Relaxed point defects in MgMoN2 (P63/mmc)

Each is one defect in a periodic cell, named by the atoms that it adds and removes. Nearby atoms may have rearranged, and its site needn't be the most stable one. Unless it was free, the lattice is the bulk crystal's, which may come from another functional.

One interstitial Mo atom (Mg24Mo25N48, charge +3, atomic moments summing to 0.9 μB), loosely relaxed in r2SCAN+rVV10:
97
Lattice="8.7125 5.0302 0 0 10.0603 0 0 0 10.5056" pbc="T T T"
Mg 4.414 2.551 0.013
Mg 0.029 4.99 0.001
Mg 2.843 5.073 0.002
Mg 5.854 10.009 0.005
Mg 3.174 10.111 0.011
Mg 5.413 5.21 0.103
Mo 0.702 10.302 0.123
Mg 7.257 12.25 0.115
N 0.041 1.67 1.356
N 1.472 4.205 1.357
N 4.326 4.181 1.386
N 0.037 6.688 1.364
N 2.93 6.707 1.36
N 5.819 6.727 1.354
N 1.525 9.154 1.437
N 4.401 9.218 1.365
N 7.286 9.216 1.352
N 5.802 11.709 1.38
N 2.958 11.762 1.376
N 7.196 14.181 1.456
Mo 0.016 3.362 2.634
Mo 5.835 8.383 2.645
Mo 2.923 3.357 2.659
Mo 1.473 5.865 2.651
Mo 4.364 5.873 2.664
Mo 7.261 5.859 2.657
Mo 0.006 8.354 2.681
Mo 2.95 8.362 2.664
Mo 1.488 10.9 2.686
Mo 4.383 10.899 2.659
Mo 7.281 10.883 2.661
Mo 5.802 13.394 2.691
N 0.019 1.686 3.924
N 1.461 4.191 3.931
N 4.358 4.197 3.947
N 0.021 6.692 3.941
N 2.924 6.705 3.94
N 5.828 6.713 3.927
N 4.386 9.22 3.937
N 7.287 9.217 3.926
N 2.934 11.743 3.938
N 5.826 11.721 3.948
N 1.484 9.211 3.952
N 7.271 14.249 3.956
Mg 0.027 0.017 5.243
Mg 5.812 5.05 5.247
Mg 7.28 7.566 5.247
Mg 1.473 2.537 5.26
Mg 4.38 2.53 5.268
Mg 0.022 5.041 5.266
Mg 2.917 5.045 5.267
Mg 1.475 7.552 5.263
Mg 4.378 7.562 5.263
Mg 2.936 10.072 5.266
Mg 5.834 10.071 5.267
Mg 7.281 12.575 5.257
N 7.269 5.917 6.532
N 1.49 0.876 6.56
N 0.024 3.386 6.583
N 2.934 3.394 6.586
N 5.816 3.372 6.569
N 1.468 5.89 6.591
N 4.355 5.901 6.582
N 0.039 8.395 6.56
N 2.928 8.413 6.592
N 5.823 8.422 6.582
N 4.402 10.928 6.589
N 7.287 10.918 6.596
Mo 7.28 4.231 7.743
Mo 0.017 1.722 7.834
Mo 2.971 1.73 7.847
Mo 5.802 6.753 7.839
Mo 1.49 9.259 7.842
Mo 1.476 4.219 7.874
Mo 4.379 4.237 7.875
Mo 0.025 6.722 7.873
Mo 2.909 6.745 7.873
Mo 7.286 9.24 7.875
Mo 4.381 9.257 7.875
Mo 5.85 11.765 7.883
N 1.545 0.934 9.047
N 4.319 5.934 9.149
N 7.211 5.944 9.082
N 0.03 3.355 9.169
N 2.958 3.398 9.162
N 5.876 3.424 9.192
N 1.456 5.89 9.167
N 0.032 8.425 9.162
N 2.914 8.436 9.178
N 5.822 8.399 9.16
N 4.423 10.948 9.163
N 7.291 10.881 9.165
Mg 7.382 4.382 10.131
Mg 1.579 2.673 10.499
Mg 1.477 7.506 10.504
Mg 7.265 7.538 10.487
Mg 4.345 7.61 10.502

One interstitial Mo atom (Mg24Mo25N48, charge +1, atomic moments summing to 0.9 μB), loosely relaxed in r2SCAN+rVV10:
97
Lattice="8.7125 5.0302 0 0 10.0603 0 0 0 10.5056" pbc="T T T"
Mg 4.407 2.547 0.019
Mg 1.608 2.724 0.014
Mg 0.031 5.001 0.006
Mg 2.869 5.1 0.01
Mg 1.444 7.569 0.002
Mg 4.345 7.588 0.006
Mg 5.852 9.997 0.01
Mg 3.17 10.094 0.013
Mg 5.51 5.167 0.088
Mo 0.756 10.487 0.15
Mg 7.227 12.251 0.088
N 2.965 1.711 1.38
N 7.166 4.141 1.447
N 1.473 4.231 1.362
N 4.328 4.194 1.374
N 0.022 6.698 1.351
N 2.922 6.725 1.357
N 5.81 6.732 1.353
N 8.685 6.797 1.414
N 1.52 9.161 1.432
N 4.4 9.22 1.365
N 7.284 9.229 1.355
N 5.794 11.713 1.373
Mo 5.792 3.345 2.691
Mo 0.023 3.39 2.666
Mo 2.917 3.372 2.666
Mo 1.465 5.886 2.651
Mo 4.358 5.882 2.662
Mo 7.25 5.88 2.667
Mo 0.003 8.37 2.668
Mo 2.948 8.384 2.668
Mo 5.83 8.389 2.65
Mo 1.471 10.904 2.678
Mo 4.377 10.905 2.667
Mo 7.272 10.896 2.661
N 0.018 1.694 3.948
N 1.464 4.219 3.949
N 0.014 6.707 3.939
N 2.92 6.715 3.945
N 5.816 6.719 3.94
N 4.384 9.219 3.949
N 7.276 9.23 3.944
N 2.924 1.691 3.952
N 4.355 4.207 3.955
N 7.26 4.193 3.956
N 1.476 9.223 3.953
N 5.819 11.728 3.956
Mg 0.022 0.014 5.239
Mg 5.812 5.046 5.246
Mg 7.274 12.572 5.245
Mg 1.472 2.534 5.256
Mg 4.373 2.526 5.261
Mg 0.019 5.04 5.26
Mg 2.918 5.046 5.262
Mg 1.474 7.551 5.252
Mg 4.374 7.558 5.26
Mg 7.277 7.561 5.251
Mg 2.929 10.071 5.258
Mg 5.829 10.065 5.262
N 7.265 5.901 6.538
N 0.029 8.374 6.539
N 1.486 0.862 6.554
N 0.024 3.373 6.583
N 2.936 3.39 6.581
N 5.81 3.357 6.565
N 1.478 5.871 6.58
N 4.359 5.888 6.582
N 2.93 8.397 6.583
N 5.821 8.406 6.58
N 4.402 10.912 6.58
N 7.278 10.896 6.581
Mo 7.275 4.201 7.748
Mo 0.021 1.701 7.835
Mo 2.975 1.718 7.831
Mo 0.022 6.689 7.843
Mo 5.801 6.736 7.843
Mo 1.481 9.232 7.835
Mo 1.478 4.204 7.873
Mo 4.385 4.221 7.879
Mo 2.912 6.731 7.873
Mo 4.378 9.241 7.872
Mo 7.284 9.22 7.872
Mo 5.847 11.75 7.879
N 1.575 0.914 9.02
N 7.192 5.916 9.092
N 0.005 8.307 9.093
N 0.032 3.346 9.172
N 2.965 3.392 9.162
N 5.901 3.408 9.202
N 1.458 5.881 9.164
N 4.333 5.915 9.16
N 2.912 8.42 9.174
N 5.819 8.385 9.164
N 4.419 10.935 9.16
N 7.286 10.86 9.16
Mg 7.57 4.374 10.146
Mg 7.275 7.531 10.504

N in place of one Mg atom (Mg23Mo24N49, charge -1), loosely relaxed in r2SCAN+rVV10:
96
Lattice="8.7125 5.0302 0 0 10.0603 0 0 0 10.5056" pbc="T T T"
Mg 1.389 7.645 0.006
N 7.58 4.743 0.498
N 1.469 4.187 1.336
N 4.401 4.197 1.323
N 2.916 6.709 1.34
N 5.81 6.719 1.332
N 4.363 9.224 1.335
N 7.279 9.214 1.333
N 2.915 11.73 1.334
N 5.832 11.745 1.337
N 0.056 1.751 1.409
N 0.019 6.713 1.359
N 1.495 9.194 1.429
N 7.387 14.098 1.561
Mo 0.032 3.363 2.65
Mo 2.924 3.352 2.621
Mo 1.477 5.856 2.635
Mo 4.38 5.864 2.619
Mo 7.304 5.88 2.605
Mo 5.82 8.383 2.619
Mo 1.474 10.896 2.635
Mo 4.372 10.892 2.626
Mo 7.277 10.893 2.636
Mo 0.094 8.336 2.743
Mo 2.937 8.381 2.655
Mo 5.807 13.383 2.678
N 0.016 1.678 3.924
N 1.479 4.187 3.924
N 4.365 4.194 3.924
N 2.934 6.694 3.924
N 5.837 6.703 3.893
N 4.389 9.223 3.921
N 7.269 9.214 3.921
N 2.928 11.74 3.92
N 5.817 11.716 3.937
N 0.03 6.656 3.961
N 1.505 9.228 3.974
N 7.284 14.243 3.971
Mg 1.466 2.516 5.261
Mg 4.361 2.517 5.261
Mg 0.006 5.02 5.268
Mg 2.909 5.031 5.255
Mg 5.817 5.028 5.252
Mg 1.47 7.54 5.283
Mg 4.357 7.551 5.253
Mg 7.267 7.554 5.251
Mg 0.01 10.063 5.271
Mg 2.92 10.068 5.27
Mg 5.817 10.062 5.258
Mg 7.267 12.57 5.277
N 7.253 5.887 6.535
N 1.454 0.847 6.57
N 0.003 3.362 6.573
N 2.903 3.364 6.574
N 5.801 3.358 6.577
N 1.452 5.866 6.578
N 4.334 5.876 6.558
N -0.001 8.386 6.575
N 2.898 8.396 6.588
N 5.797 8.408 6.559
N 4.359 10.905 6.576
N 7.252 10.895 6.577
Mo 5.787 6.736 7.813
Mo 2.904 1.686 7.862
Mo 1.451 4.196 7.877
Mo 4.348 4.199 7.863
Mo 7.259 4.217 7.863
Mo 2.884 6.719 7.871
Mo 8.704 6.713 7.858
Mo 1.432 9.237 7.887
Mo 4.347 9.237 7.876
Mo 7.256 9.224 7.872
Mo 5.803 11.742 7.873
Mo 8.707 11.734 7.858
N 7.195 5.955 9.014
N 1.463 0.862 9.114
N 4.321 5.899 9.144
N 8.702 13.384 9.11
N 2.898 3.359 9.171
N 5.799 3.361 9.16
N 1.44 5.883 9.176
N 2.886 8.397 9.176
N 5.803 8.383 9.159
N 8.71 8.382 9.169
N 4.347 10.903 9.175
N 7.257 10.894 9.17
Mg 5.733 5.103 10.359
Mg 7.283 12.579 10.43
Mg 1.421 2.441 10.483
Mg 4.356 2.514 10.498
Mg 0.004 5.021 10.502
Mg 2.881 5.041 10.497
Mg 7.324 7.436 10.484
Mg 4.335 7.576 10.488
Mg 5.808 10.046 10.496
Mg 2.791 10.066 10.502

N in place of one Mg atom (Mg23Mo24N49, charge -3), loosely relaxed in r2SCAN+rVV10:
96
Lattice="8.7125 5.0302 0 0 10.0603 0 0 0 10.5056" pbc="T T T"
Mg 5.989 5.046 0.007
Mg 1.396 7.631 0.002
Mg 2.736 10.074 0.008
Mg 7.315 12.656 0.001
N 8.708 6.356 0.33
N 1.44 4.141 1.321
N 4.367 4.174 1.33
N -0.001 6.691 1.326
N 2.899 6.691 1.321
N 5.835 6.681 1.345
N 4.347 9.203 1.33
N 7.275 9.169 1.322
N 2.88 11.712 1.343
N 5.815 11.721 1.321
N 1.479 9.191 1.427
N 7.236 14.221 1.426
N 0.002 1.536 1.596
Mo 2.9 3.328 2.626
Mo 1.454 5.843 2.619
Mo 4.356 5.847 2.624
Mo 5.814 8.357 2.628
Mo 4.357 10.878 2.624
Mo 7.259 10.871 2.618
Mo 5.803 13.379 2.649
Mo 8.711 13.392 2.643
Mo 0.002 3.339 2.697
Mo 7.228 5.805 2.746
Mo 2.909 8.348 2.651
Mo 1.487 10.835 2.745
N 1.476 4.188 3.936
N 4.351 4.173 3.924
N 0.001 6.669 3.92
N 2.904 6.671 3.923
N 4.365 9.203 3.923
N 7.24 9.216 3.935
N 5.813 11.701 3.924
N 0.003 1.653 4.006
N 5.766 6.701 3.953
N 1.464 9.149 3.979
N 2.95 11.733 3.952
N 7.249 14.18 3.979
Mg 0.001 5.015 5.238
Mg 2.908 5.017 5.243
Mg 4.345 7.536 5.249
Mg 2.914 10.042 5.249
Mg 5.806 10.047 5.242
Mg 4.369 12.567 5.248
Mg 1.463 2.508 5.252
Mg 5.798 5.011 5.25
Mg 1.451 7.515 5.256
Mg 7.253 7.536 5.253
Mg 0 10.03 5.265
Mg 7.262 12.546 5.256
N 0.001 3.361 6.549
N 7.246 5.857 6.531
N 1.466 10.888 6.531
N 2.918 3.363 6.559
N 1.456 5.863 6.566
N 4.336 5.86 6.561
N 0 8.365 6.565
N 2.902 8.373 6.575
N 5.796 8.393 6.558
N 4.375 10.89 6.561
N 7.255 10.892 6.565
N 5.809 13.402 6.574
Mo 0.001 1.665 7.829
Mo 5.788 6.701 7.819
Mo 7.263 9.226 7.85
Mo 2.926 11.733 7.819
Mo 1.453 4.197 7.851
Mo 4.366 4.194 7.869
Mo 7.263 4.193 7.858
Mo 0.001 6.697 7.858
Mo 2.899 6.704 7.874
Mo 1.449 9.225 7.858
Mo 4.349 9.223 7.868
Mo 5.815 11.734 7.874
N 7.184 5.878 9.013
N 1.529 10.907 9.014
N 0 3.382 9.101
N -0.001 8.36 9.111
N 5.792 8.386 9.149
N 2.919 3.356 9.151
N 1.451 5.868 9.17
N 4.365 5.867 9.165
N 2.893 8.388 9.174
N 4.345 10.896 9.165
N 7.26 10.898 9.17
N 5.819 13.417 9.175
Mg 1.49 2.507 10.39
Mg 7.223 7.544 10.389
Mg 0.002 5.016 10.502
Mg 2.925 5.031 10.501
Mg 4.342 7.539 10.504
Mg 5.789 10.06 10.501
Mg 4.372 12.572 10.504

N in place of one Mg atom (Mg23Mo24N49, charge -2, atomic moments summing to 0.8 μB), loosely relaxed in r2SCAN+rVV10:
96
Lattice="8.7125 5.0302 0 0 10.0603 0 0 0 10.5056" pbc="T T T"
Mg 1.402 2.425 0.002
Mg 0.007 5.023 0.001
Mg 7.321 7.423 0.005
Mg 4.347 7.559 0
Mg 1.369 7.666 0.009
Mg 2.797 10.064 0.003
N 7.641 4.442 0.323
N 2.908 1.679 1.333
N 1.463 4.193 1.33
N 4.4 4.203 1.324
N 0.007 6.742 1.348
N 2.915 6.718 1.337
N 5.84 6.694 1.344
N 4.363 9.231 1.331
N 7.276 9.224 1.334
N 5.839 11.77 1.325
N 0.012 1.719 1.425
N 1.495 9.208 1.43
N 7.382 14.294 1.577
Mo 1.464 0.846 2.647
Mo 2.919 3.363 2.622
Mo 1.469 5.875 2.629
Mo 4.379 5.871 2.628
Mo 5.823 8.394 2.627
Mo 4.374 10.907 2.622
Mo 7.274 10.914 2.628
Mo 0.021 3.374 2.653
Mo 5.81 3.358 2.681
Mo 7.299 5.926 2.717
Mo 0.079 8.387 2.734
Mo 2.934 8.391 2.656
N 2.929 1.691 3.923
N 1.479 4.203 3.926
N 4.353 4.206 3.931
N 0.024 6.678 3.949
N 2.925 6.704 3.927
N 5.803 6.737 3.944
N 4.383 9.237 3.926
N 7.269 9.237 3.926
N 5.819 11.726 3.931
N 0.036 1.713 3.975
N 7.279 4.202 3.989
N 1.508 9.237 3.981
Mg 4.361 2.519 5.248
Mg 2.909 5.035 5.25
Mg 5.814 10.065 5.249
Mg 0.015 0.01 5.274
Mg 1.468 2.525 5.262
Mg 0.008 5.025 5.255
Mg 5.809 5.037 5.257
Mg 1.469 7.542 5.265
Mg 4.356 7.555 5.255
Mg 7.265 7.564 5.262
Mg 2.921 10.072 5.264
Mg 7.267 12.573 5.258
N 7.254 5.884 6.545
N 0.006 8.376 6.549
N 1.457 0.845 6.573
N 5.796 3.349 6.559
N 0.002 3.358 6.582
N 2.901 3.359 6.573
N 1.461 5.856 6.571
N 4.336 5.872 6.565
N 2.904 8.389 6.585
N 5.799 8.403 6.569
N 4.356 10.898 6.573
N 7.251 10.884 6.566
Mo 7.261 4.197 7.841
Mo 0.003 6.687 7.833
Mo 5.792 6.725 7.83
Mo 2.903 1.678 7.863
Mo 1.45 4.187 7.879
Mo 4.347 4.189 7.858
Mo 2.893 6.711 7.875
Mo 8.707 6.702 7.869
Mo 1.44 9.224 7.872
Mo 4.349 9.227 7.879
Mo 7.257 9.215 7.876
Mo 5.799 11.733 7.858
N 7.204 5.923 9.039
N 0.01 8.314 9.046
N 1.465 0.849 9.118
N 5.781 3.339 9.12
N 2.897 3.352 9.173
N 1.442 5.877 9.17
N 4.338 5.881 9.156
N 2.888 8.39 9.179
N 5.807 8.377 9.169
N 8.708 8.375 9.178
N 4.348 10.898 9.173
N 7.258 10.885 9.159
Mg 5.779 5.056 10.392
Mg 7.263 12.554 10.401
Mg 4.352 2.515 10.501
Mg 2.886 5.042 10.503
Mg 5.807 10.044 10.503

N in place of one Mo atom (Mg24Mo23N49, charge -3), loosely relaxed in r2SCAN+rVV10:
96
Lattice="8.7125 5.0302 0 0 10.0603 0 0 0 10.5056" pbc="T T T"
Mg 0.014 4.99 0.018
Mg 2.918 4.993 0.018
Mg 5.851 5.038 0.018
Mg 1.458 7.512 0.005
Mg 4.321 7.553 0.019
Mg 5.784 10.086 0.019
Mg 4.388 12.586 0.004
Mg 7.299 12.582 0.017
Mg 0.053 0.038 0.106
Mg 1.446 2.451 0.105
Mg 2.854 10.088 0.144
N 8.482 6.841 1.127
N 3.02 1.749 1.309
N 1.484 4.133 1.33
N 4.413 4.203 1.331
N 0.018 6.652 1.329
N 2.907 6.656 1.326
N 5.774 6.715 1.323
N 1.448 9.084 1.309
N 4.349 9.226 1.325
N 7.236 9.247 1.323
N 5.854 11.759 1.323
N 7.327 14.254 1.33
Mo 2.97 3.292 2.619
Mo 1.468 5.807 2.622
Mo 4.364 5.865 2.622
Mo 7.284 5.937 2.596
Mo 8.665 8.328 2.596
Mo 0.086 8.356 2.618
Mo 2.893 8.372 2.628
Mo 5.781 8.399 2.614
Mo 4.361 10.915 2.628
Mo 7.267 10.895 2.621
Mo 5.868 13.43 2.621
N 0.741 1.26 3.131
N 1.465 4.127 3.909
N 4.413 4.204 3.911
N 0.016 6.651 3.911
N 2.914 6.652 3.918
N 5.797 6.719 3.91
N 4.359 9.22 3.921
N 7.244 9.226 3.909
N 5.861 11.756 3.92
N 7.323 14.274 3.908
N 8.558 6.796 4.03
N 1.458 9.052 3.955
N 3.055 11.815 3.955
Mg 2.864 10.083 5.097
Mg 1.529 2.494 5.207
Mg 0.012 4.993 5.214
Mg 2.924 5 5.218
Mg 5.847 5.038 5.215
Mg 1.469 7.485 5.244
Mg 4.334 7.552 5.219
Mg 0.056 10.002 5.208
Mg 5.791 10.076 5.219
Mg 4.417 12.59 5.245
Mg 7.296 12.572 5.218
Mg 7.198 7.582 5.28
N 0.007 3.348 6.572
N 2.92 3.355 6.584
N 1.46 5.849 6.576
N 4.363 5.864 6.572
N 7.269 5.865 6.572
N 0.006 8.369 6.585
N 2.906 8.382 6.582
N 5.791 8.394 6.576
N 1.456 10.896 6.562
N 4.358 10.898 6.582
N 7.268 10.894 6.573
N 5.83 13.417 6.577
Mo 0.004 1.675 7.867
Mo 1.461 4.183 7.87
Mo 4.368 4.191 7.872
Mo 0.007 6.698 7.872
Mo 2.912 6.7 7.872
Mo 5.808 6.702 7.864
Mo 1.46 9.217 7.873
Mo 4.347 9.227 7.868
Mo 7.264 9.225 7.865
Mo 2.912 11.733 7.872
Mo 5.819 11.734 7.872
Mo 7.273 14.25 7.87
N 0.007 3.359 9.143
N 7.26 5.86 9.143
N 2.91 3.349 9.162
N 1.459 5.853 9.168
N 4.364 5.865 9.168
N 0.006 8.381 9.161
N 2.905 8.385 9.163
N 5.783 8.398 9.153
N 1.459 10.895 9.162
N 4.356 10.897 9.163
N 7.268 10.894 9.167
N 5.825 13.415 9.168
Mg 7.17 7.598 10.432

N in place of one Mo atom (Mg24Mo23N49, charge -5), loosely relaxed in r2SCAN+rVV10:
96
Lattice="8.7125 5.0302 0 0 10.0603 0 0 0 10.5056" pbc="T T T"
Mg 0.012 4.983 0.036
Mg 2.914 4.992 0.028
Mg 5.855 5.044 0.036
Mg 1.458 7.511 0.014
Mg 4.324 7.55 0.026
Mg 5.788 10.086 0.026
Mg 4.388 12.587 0.014
Mg 7.298 12.586 0.028
Mg 0.056 0.033 0.106
Mg 1.452 2.45 0.105
Mg 2.849 10.091 0.157
N 8.494 6.834 1.042
N 3.015 1.744 1.296
N 1.47 4.14 1.321
N 4.402 4.199 1.324
N 0.015 6.662 1.322
N 2.907 6.661 1.314
N 5.785 6.716 1.313
N 1.448 9.091 1.296
N 4.357 9.221 1.317
N 7.24 9.237 1.313
N 5.85 11.758 1.313
N 7.314 14.264 1.32
Mo 2.947 3.29 2.621
Mo 1.463 5.823 2.621
Mo 4.357 5.855 2.62
Mo 7.355 5.967 2.595
Mo 8.673 8.253 2.596
Mo 0.075 8.373 2.621
Mo 2.898 8.377 2.627
Mo 5.787 8.396 2.612
Mo 4.359 10.906 2.627
Mo 7.272 10.903 2.62
Mo 5.853 13.428 2.621
N 0.634 1.312 3.048
N 1.465 4.131 3.923
N 4.406 4.198 3.915
N 0.018 6.66 3.917
N 2.916 6.658 3.93
N 5.797 6.719 3.918
N 4.36 9.219 3.924
N 7.244 9.226 3.918
N 5.856 11.752 3.93
N 7.319 14.272 3.923
N 1.453 9.061 3.972
N 3.044 11.816 3.972
N 8.628 6.757 4.165
Mg 2.854 10.089 5.085
Mg 1.536 2.491 5.216
Mg 0.013 4.985 5.196
Mg 2.924 4.998 5.208
Mg 5.854 5.042 5.196
Mg 1.469 7.486 5.235
Mg 4.337 7.551 5.21
Mg 0.063 10 5.216
Mg 5.794 10.074 5.21
Mg 4.416 12.59 5.235
Mg 7.298 12.575 5.208
Mg 7.203 7.578 5.259
N 0.008 3.354 6.575
N 2.922 3.356 6.585
N 1.458 5.849 6.576
N 4.363 5.863 6.57
N 7.264 5.862 6.574
N 0.007 8.367 6.585
N 2.909 8.382 6.583
N 5.794 8.392 6.571
N 1.468 10.89 6.582
N 4.36 10.895 6.583
N 7.269 10.896 6.57
N 5.828 13.419 6.576
Mo 0.007 1.673 7.869
Mo 1.46 4.183 7.87
Mo 4.369 4.192 7.874
Mo 0.005 6.696 7.874
Mo 2.911 6.698 7.872
Mo 5.808 6.701 7.862
Mo 1.463 9.221 7.879
Mo 4.349 9.226 7.868
Mo 7.266 9.224 7.862
Mo 2.912 11.728 7.878
Mo 5.819 11.737 7.872
Mo 7.272 14.25 7.87
N 0.006 3.367 9.137
N 7.251 5.857 9.137
N 2.91 3.349 9.167
N 1.457 5.853 9.169
N 4.364 5.864 9.169
N 0.006 8.381 9.167
N 2.91 8.383 9.167
N 5.78 8.4 9.152
N 1.464 10.892 9.169
N 4.36 10.893 9.167
N 7.267 10.894 9.169
N 5.824 13.418 9.17
Mg 7.16 7.603 10.421

N in place of one Mo atom (Mg24Mo23N49, charge -4, atomic moments summing to 0.8 μB), loosely relaxed in r2SCAN+rVV10:
96
Lattice="8.7125 5.0302 0 0 10.0603 0 0 0 10.5056" pbc="T T T"
Mg 0.014 4.984 0.028
Mg 2.917 4.992 0.023
Mg 5.855 5.042 0.028
Mg 1.457 7.511 0.009
Mg 4.321 7.551 0.023
Mg 5.786 10.087 0.023
Mg 4.388 12.587 0.009
Mg 7.299 12.584 0.023
Mg 0.054 0.036 0.105
Mg 1.449 2.451 0.105
Mg 2.852 10.09 0.152
N 8.482 6.84 1.067
N 3.018 1.746 1.304
N 1.48 4.135 1.326
N 4.41 4.203 1.328
N 0.017 6.655 1.326
N 2.906 6.658 1.321
N 5.782 6.716 1.322
N 1.448 9.088 1.304
N 4.354 9.223 1.322
N 7.239 9.24 1.323
N 5.852 11.76 1.321
N 7.323 14.258 1.325
Mo 2.963 3.29 2.621
Mo 1.465 5.812 2.622
Mo 4.36 5.86 2.621
Mo 7.327 5.955 2.599
Mo 8.671 8.284 2.599
Mo 0.083 8.362 2.621
Mo 2.896 8.377 2.628
Mo 5.785 8.397 2.614
Mo 4.36 10.909 2.628
Mo 7.27 10.899 2.621
Mo 5.863 13.432 2.622
N 0.667 1.293 3.055
N 1.469 4.126 3.915
N 4.412 4.202 3.914
N 0.018 6.653 3.916
N 2.914 6.654 3.923
N 5.797 6.718 3.912
N 4.36 9.22 3.923
N 7.245 9.226 3.912
N 5.859 11.755 3.924
N 7.326 14.271 3.915
N 1.455 9.057 3.965
N 3.048 11.816 3.965
N 8.595 6.776 4.108
Mg 2.86 10.085 5.092
Mg 1.53 2.491 5.211
Mg 0.014 4.988 5.207
Mg 2.925 4.998 5.214
Mg 5.852 5.04 5.207
Mg 1.469 7.486 5.241
Mg 4.335 7.551 5.215
Mg 0.06 10.005 5.211
Mg 5.792 10.076 5.215
Mg 4.416 12.59 5.241
Mg 7.299 12.574 5.214
Mg 7.199 7.581 5.271
N 0.007 3.351 6.573
N 2.921 3.355 6.585
N 1.459 5.849 6.576
N 4.363 5.864 6.571
N 7.265 5.863 6.572
N 0.006 8.368 6.586
N 2.907 8.382 6.583
N 5.791 8.394 6.573
N 1.462 10.893 6.573
N 4.359 10.896 6.583
N 7.268 10.895 6.571
N 5.829 13.418 6.576
Mo 0.004 1.674 7.868
Mo 1.459 4.184 7.87
Mo 4.368 4.191 7.874
Mo 0.006 6.696 7.874
Mo 2.911 6.699 7.873
Mo 5.807 6.702 7.863
Mo 1.462 9.219 7.876
Mo 4.347 9.226 7.868
Mo 7.265 9.225 7.863
Mo 2.912 11.73 7.876
Mo 5.819 11.736 7.873
Mo 7.271 14.25 7.87
N 0.006 3.364 9.139
N 7.253 5.858 9.139
N 2.909 3.349 9.164
N 1.457 5.853 9.169
N 4.364 5.865 9.169
N 0.006 8.381 9.164
N 2.907 8.384 9.165
N 5.779 8.401 9.152
N 1.461 10.894 9.166
N 4.358 10.895 9.166
N 7.267 10.893 9.169
N 5.824 13.417 9.169
Mg 7.16 7.604 10.42

Mg in place of one N atom (Mg25Mo24N47, charge +1, atomic moments summing to 1.7 μB), loosely relaxed in r2SCAN+rVV10:
96
Lattice="8.7125 5.0302 0 0 10.0603 0 0 0 10.5056" pbc="T T T"
Mg 0.001 5.005 0.026
Mg 5.83 5.042 0.026
Mg 2.961 5.089 0.017
Mg 1.475 7.462 0.018
Mg 4.267 7.564 0.017
Mg 2.887 10.07 0.025
Mg 5.749 10.127 0.018
Mg 7.239 12.497 0.017
Mg 4.442 12.597 0.017
Mg 8.689 6.727 0.596
N 1.474 4.202 1.333
N 4.365 4.198 1.342
N -0.001 6.696 1.342
N 2.904 6.706 1.348
N 5.79 6.72 1.333
N 1.456 9.194 1.333
N 4.351 9.225 1.343
N 7.241 9.23 1.333
N 2.931 11.747 1.332
N 5.81 11.737 1.348
N 7.261 14.227 1.333
Mo 2.912 3.356 2.641
Mo 1.457 5.868 2.64
Mo 4.356 5.873 2.639
Mo 0.001 8.376 2.641
Mo 2.901 8.38 2.641
Mo 5.804 8.386 2.641
Mo 1.483 10.881 2.649
Mo 4.359 10.903 2.641
Mo 7.256 10.896 2.639
Mo 5.811 13.41 2.64
Mo 0.001 3.386 2.657
Mo 7.234 5.852 2.654
N 0.003 1.675 3.921
N 2.921 1.693 3.938
N 1.478 4.196 3.94
N 4.366 4.196 3.925
N 0.001 6.696 3.925
N 2.906 6.704 3.929
N 5.795 6.721 3.94
N 1.446 9.199 3.938
N 4.351 9.225 3.926
N 7.241 9.227 3.94
N 5.812 11.738 3.929
N 7.27 14.229 3.939
Mg 4.361 2.522 5.249
Mg 0.001 5.016 5.25
Mg 5.821 5.037 5.249
Mg 1.448 7.538 5.249
Mg 4.353 7.551 5.249
Mg 2.893 10.067 5.246
Mg 5.802 10.061 5.249
Mg 0 0.003 5.251
Mg 1.45 2.513 5.251
Mg 2.912 5.03 5.251
Mg 7.264 7.543 5.253
Mg 7.265 12.569 5.251
N 1.442 0.845 6.623
N -0.001 3.344 6.624
N 2.911 3.359 6.591
N 1.454 5.852 6.588
N 4.367 5.88 6.588
N 7.268 5.874 6.624
N 2.885 8.388 6.586
N 5.798 8.39 6.589
N 4.343 10.913 6.585
N 7.256 10.884 6.589
N 5.824 13.421 6.589
N 8.711 13.405 6.591
Mo 0 1.677 7.918
Mo 2.91 1.689 7.886
Mo 1.466 4.19 7.889
Mo 4.387 4.21 7.864
Mo 0 6.671 7.865
Mo 2.903 6.706 7.876
Mo 5.803 6.721 7.887
Mo 1.444 9.212 7.887
Mo 4.32 9.243 7.86
Mo 7.247 9.22 7.888
Mo 5.809 11.74 7.876
Mo 7.269 14.242 7.889
N 3.011 3.416 9.126
N 0 8.262 9.127
N 5.691 8.452 9.121
N 1.46 5.847 9.169
N 4.37 5.887 9.168
N 2.88 8.387 9.167
N 4.342 10.918 9.167
N 7.251 10.878 9.169
N 5.831 13.419 9.168
N 1.4 0.869 9.27
N 7.313 5.903 9.274
N 8.71 8.32 9.276
Mg 1.837 2.721 10.434
Mg 6.865 7.771 10.425
Mg 0.012 9.629 10.436
